Relaxed structures: Pm-3m NiAl(110) on I-42d AgGaTe2(110)

9 cells of NiAl(110) on 2 of AgGaTe2(110), with [2-21] along [1-10]; the film is strained by +4.3% and −0.4% in the plane and −0.2% along its normal. The learned potential PET-MAD placed the film on the substrate, for up to three pairs of terminations. DFT then relaxed up to 6 Å on each side of the interface, with the rest of the substrate held and the rest of the film rigid, and the same atoms of each slab alone.

The strained slab of Pm-3m NiAl(110) alone (54 Al and 54 Ni atoms), relaxed in r2SCAN+rVV10:
108
Lattice="5.319 7.1821 0 -9.6979 7.1821 0 0 0 24" pbc="T T F"
Al -0.714 1.641 6.899
Al -2.278 4.035 6.899
Al 2.728 4.035 6.899
Al -3.842 6.429 6.899
Al 1.164 6.429 6.899
Al -5.406 8.824 6.899
Al -0.4 8.823 6.899
Al -1.964 11.218 6.899
Al -3.528 13.612 6.899
Ni -4.78 4.035 7.065
Ni 0.225 4.036 7.065
Ni -6.345 6.43 7.065
Ni -1.339 6.429 7.065
Ni 3.667 6.429 7.065
Ni -7.909 8.824 7.065
Ni -2.903 8.824 7.065
Ni 2.103 8.824 7.065
Ni -4.467 11.219 7.065
Ni 0.068 0.444 8.988
Ni -1.496 2.838 8.988
Al 1.007 2.838 8.974
Al -5.563 5.232 8.974
Ni -3.06 5.232 8.988
Al -0.557 5.232 8.974
Ni 1.945 5.232 8.988
Al -7.127 7.626 8.974
Ni -4.624 7.626 8.988
Al -2.122 7.626 8.974
Ni 0.381 7.626 8.988
Al 2.884 7.626 8.974
Ni -6.189 10.02 8.988
Al -3.686 10.02 8.974
Ni -1.183 10.02 8.988
Al 1.32 10.02 8.974
Al -5.25 12.414 8.975
Ni -2.747 12.415 8.988
Al -0.715 1.64 10.996
Ni -4.782 4.034 10.986
Al -2.279 4.034 10.996
Ni 0.223 4.034 10.986
Al 2.726 4.034 10.996
Ni -6.346 6.428 10.986
Al -3.843 6.428 10.996
Ni -1.341 6.428 10.986
Al 1.162 6.428 10.996
Ni 3.665 6.428 10.986
Ni -7.91 8.823 10.986
Al -5.407 8.822 10.996
Ni -2.905 8.822 10.986
Al -0.402 8.822 10.996
Ni 2.101 8.822 10.986
Ni -4.469 11.216 10.986
Al -1.966 11.216 10.996
Al -3.53 13.611 10.996
Ni 0.066 0.442 13.012
Ni -1.498 2.836 13.012
Al 1.005 2.837 13
Al -5.565 5.231 13
Ni -3.062 5.23 13.012
Al -0.559 5.231 13
Ni 1.944 5.23 13.012
Al -7.129 7.625 13
Ni -4.626 7.624 13.012
Al -2.123 7.625 13
Ni 0.38 7.624 13.012
Al 2.882 7.625 13
Ni -6.19 10.018 13.012
Al -3.688 10.019 13
Ni -1.185 10.018 13.012
Al 1.318 10.019 13
Al -5.252 12.413 13
Ni -2.749 12.412 13.012
Al -0.714 1.642 15.025
Ni -4.78 4.036 14.971
Al -2.278 4.036 15.025
Ni 0.226 4.036 14.971
Al 2.727 4.036 15.025
Ni -6.344 6.43 14.971
Al -3.842 6.43 15.025
Ni -1.338 6.43 14.971
Al 1.163 6.43 15.025
Ni 3.667 6.43 14.971
Ni -7.908 8.824 14.971
Al -5.407 8.824 15.025
Ni -2.902 8.824 14.971
Al -0.401 8.824 15.025
Ni 2.103 8.824 14.971
Ni -4.466 11.218 14.971
Al -1.965 11.218 15.025
Al -3.529 13.612 15.025
Ni 0.071 0.448 16.941
Ni -1.494 2.842 16.941
Ni -3.058 5.236 16.941
Ni 1.948 5.236 16.941
Ni -4.622 7.63 16.941
Ni 0.384 7.63 16.941
Ni -6.186 10.024 16.941
Ni -1.18 10.024 16.941
Ni -2.744 12.418 16.941
Al 1.008 2.84 17.052
Al -5.562 5.234 17.052
Al -0.556 5.234 17.052
Al -7.126 7.628 17.052
Al -2.12 7.628 17.052
Al 2.885 7.628 17.052
Al -3.684 10.022 17.052
Al 1.321 10.022 17.052
Al -5.248 12.416 17.052
